Relaxed surfaces of LaHgGa (P63mc)

Miller indices refer to the conventional cell with roughly a = 4.8 Å, c = 7.8 Å. A slab's termination, or an adsorbate's site, needn't be the most stable one. Unless it was free, the lattice is the bulk crystal's, which may come from another functional.

A (10-10) slab (6 Ga, 6 Hg and 6 La atoms), relaxed in RPBE:
18
Lattice="4.8179 0 0 0 7.9204 0 0 0 28.1574" pbc="T T F"
La 0 7.9 8.168
Ga 2.409 6.254 9.044
Hg 2.409 1.732 9.372
Hg 0 5.528 10.385
Ga 0 2.498 10.507
La 2.409 4.015 12.037
La 2.409 7.874 12.018
Hg 0 1.773 13.323
Ga 0 6.242 13.354
Ga 2.409 2.281 14.803
Hg 2.409 5.733 14.834
La 0 0.055 16.121
La 0 3.914 16.139
Ga 2.409 6.458 17.65
Hg 2.409 1.568 17.772
Hg 0 5.692 18.785
Ga 0 2.294 19.113
La 2.409 3.939 19.989

A (10-10) slab with H added as an adsorbate (12 Ga, 1 H, 12 Hg and 12 La atoms), relaxed in RPBE with the first 18 atoms held:
37
Lattice="4.8179 7.9204 0 -4.8179 7.9204 0 0 0 28.1574" pbc="T T F"
La 0 7.9 6.918
La 0 15.82 6.918
Ga -2.409 6.254 7.794
Ga 2.409 6.254 7.794
Hg -2.409 9.652 8.122
Hg 2.409 9.652 8.122
Hg 0 5.528 9.135
Hg 0 13.448 9.135
Ga 0 2.498 9.257
Ga 0 10.418 9.257
La -2.409 4.015 10.787
La 2.409 4.015 10.787
La -2.409 7.874 10.768
La 2.409 7.874 10.768
Hg 0 1.773 12.073
Ga 0 6.242 12.104
Hg 0 9.693 12.073
Ga 0 14.162 12.104
Hg -2.383 5.719 13.571
Hg 2.383 5.719 13.571
Ga -2.374 10.214 13.597
Ga 2.374 10.214 13.597
La 0 0.054 14.816
La 0 3.888 14.937
La 0 7.969 14.88
La 0 11.998 14.988
Ga -2.457 6.381 16.371
Ga 2.457 6.381 16.371
Hg -2.496 9.374 16.57
Hg 2.496 9.374 16.57
Hg 0 5.653 17.539
Ga 0 10.217 17.473
Ga 0 2.305 17.976
Hg 0 13.977 17.952
La -2.236 11.863 18.684
La 2.236 11.863 18.684
H 0 10.545 19.196

A (10-10) slab with H added as an adsorbate (12 Ga, 1 H, 12 Hg and 12 La atoms), relaxed in RPBE with the first 18 atoms held:
37
Lattice="4.8179 7.9204 0 -4.8179 7.9204 0 0 0 28.1574" pbc="T T F"
La 0 7.9 6.918
La 0 15.82 6.918
Ga -2.409 6.254 7.794
Ga 2.409 6.254 7.794
Hg -2.409 9.652 8.122
Hg 2.409 9.652 8.122
Hg 0 5.528 9.135
Hg 0 13.448 9.135
Ga 0 2.498 9.257
Ga 0 10.418 9.257
La -2.409 4.015 10.787
La 2.409 4.015 10.787
La -2.409 7.874 10.768
La 2.409 7.874 10.768
Hg 0 1.773 12.073
Ga 0 6.242 12.104
Hg 0 9.693 12.073
Ga 0 14.162 12.104
Hg -2.419 5.747 13.598
Hg 2.419 5.747 13.598
Ga -2.379 10.208 13.565
Ga 2.379 10.208 13.565
La 0 3.906 14.82
La 0 8.003 14.849
La 0 0.054 14.888
La 0 11.871 14.95
Ga -2.473 6.465 16.435
Ga 2.473 6.465 16.435
Hg -2.344 9.548 16.521
Hg 2.344 9.548 16.521
Hg 0 5.753 17.345
Ga 0 2.221 17.574
Hg 0 13.47 17.717
Ga 0 10.299 17.979
La -2.089 3.931 18.911
La 2.089 3.931 18.911
H 0 4.266 20.045

A (10-10) slab with H added as an adsorbate (12 Ga, 1 H, 12 Hg and 12 La atoms), relaxed in RPBE with the first 18 atoms held:
37
Lattice="4.8179 7.9204 0 -4.8179 7.9204 0 0 0 28.1574" pbc="T T F"
La 0 7.9 6.918
La 0 15.82 6.918
Ga -2.409 6.254 7.794
Ga 2.409 6.254 7.794
Hg -2.409 9.652 8.122
Hg 2.409 9.652 8.122
Hg 0 5.528 9.135
Hg 0 13.448 9.135
Ga 0 2.498 9.257
Ga 0 10.418 9.257
La -2.409 4.015 10.787
La 2.409 4.015 10.787
La -2.409 7.874 10.768
La 2.409 7.874 10.768
Hg 0 1.773 12.073
Ga 0 6.242 12.104
Hg 0 9.693 12.073
Ga 0 14.162 12.104
Hg -2.409 5.73 13.486
Ga -2.409 10.246 13.505
Ga 2.409 10.171 13.545
Hg 2.409 5.814 13.608
La -0.042 3.966 14.827
La 0.042 11.886 14.827
La -4.697 7.993 14.962
La -0.121 7.993 14.962
H -2.409 7.708 15.996
Ga -2.409 5.968 16.292
Ga 2.409 6.552 16.421
Hg -2.409 10.132 16.383
Hg 2.409 9.574 16.476
Hg 0.061 5.654 17.596
Hg -0.061 13.574 17.596
Ga 0.022 2.434 17.844
Ga -0.022 10.354 17.844
La -2.409 3.97 18.811
La 2.409 4.017 18.969

A (10-10) slab with H added as an adsorbate (12 Ga, 1 H, 12 Hg and 12 La atoms), relaxed in RPBE with the first 18 atoms held:
37
Lattice="4.8179 7.9204 0 -4.8179 7.9204 0 0 0 28.1574" pbc="T T F"
La 0 7.9 6.918
La 0 15.82 6.918
Ga -2.409 6.254 7.794
Ga 2.409 6.254 7.794
Hg -2.409 9.652 8.122
Hg 2.409 9.652 8.122
Hg 0 5.528 9.135
Hg 0 13.448 9.135
Ga 0 2.498 9.257
Ga 0 10.418 9.257
La -2.409 4.015 10.787
La 2.409 4.015 10.787
La -2.409 7.874 10.768
La 2.409 7.874 10.768
Hg 0 1.773 12.073
Ga 0 6.242 12.104
Hg 0 9.693 12.073
Ga 0 14.162 12.104
Ga 2.409 10.199 13.547
Hg -2.409 5.746 13.583
Hg 2.409 5.764 13.605
Ga -2.409 10.199 13.562
La 0.015 0.064 14.886
La -0.001 3.922 14.854
La -0.015 7.984 14.886
La 0.001 11.842 14.854
Ga -2.409 6.407 16.401
Ga 2.409 6.537 16.447
Hg 2.409 9.562 16.475
Hg -2.409 9.481 16.574
Hg 0.022 5.637 17.504
Hg -0.022 13.558 17.504
Ga -0.008 2.319 17.784
Ga 0.008 10.24 17.784
La 2.409 11.836 18.804
La -2.409 11.855 19.032
H 2.409 4.175 21.152

A (10-10) slab (12 Ga, 12 Hg and 12 La atoms), relaxed in RPBE with the first 18 atoms held:
36
Lattice="4.8179 7.9204 0 -4.8179 7.9204 0 0 0 28.1574" pbc="T T F"
La 0 7.9 6.918
La 0 15.82 6.918
Ga -2.409 6.254 7.794
Ga 2.409 6.254 7.794
Hg -2.409 9.652 8.122
Hg 2.409 9.652 8.122
Hg 0 5.528 9.135
Hg 0 13.448 9.135
Ga 0 2.498 9.257
Ga 0 10.418 9.257
La -2.409 4.015 10.787
La 2.409 4.015 10.787
La -2.409 7.874 10.768
La 2.409 7.874 10.768
Hg 0 1.773 12.073
Ga 0 6.242 12.104
Hg 0 9.693 12.073
Ga 0 14.162 12.104
Hg -2.41 5.738 13.59
Hg 2.41 5.738 13.59
Ga -2.409 10.2 13.552
Ga 2.409 10.2 13.552
La 0 0.049 14.867
La 0 3.91 14.879
La 0 7.968 14.866
La 0 11.831 14.882
Ga -2.408 6.469 16.417
Ga 2.408 6.469 16.417
Hg -2.409 9.494 16.517
Hg 2.409 9.494 16.517
Hg 0 5.676 17.526
Hg 0 13.606 17.526
Ga 0 2.302 17.864
Ga 0 10.216 17.861
La -2.405 11.857 18.738
La 2.405 11.857 18.738
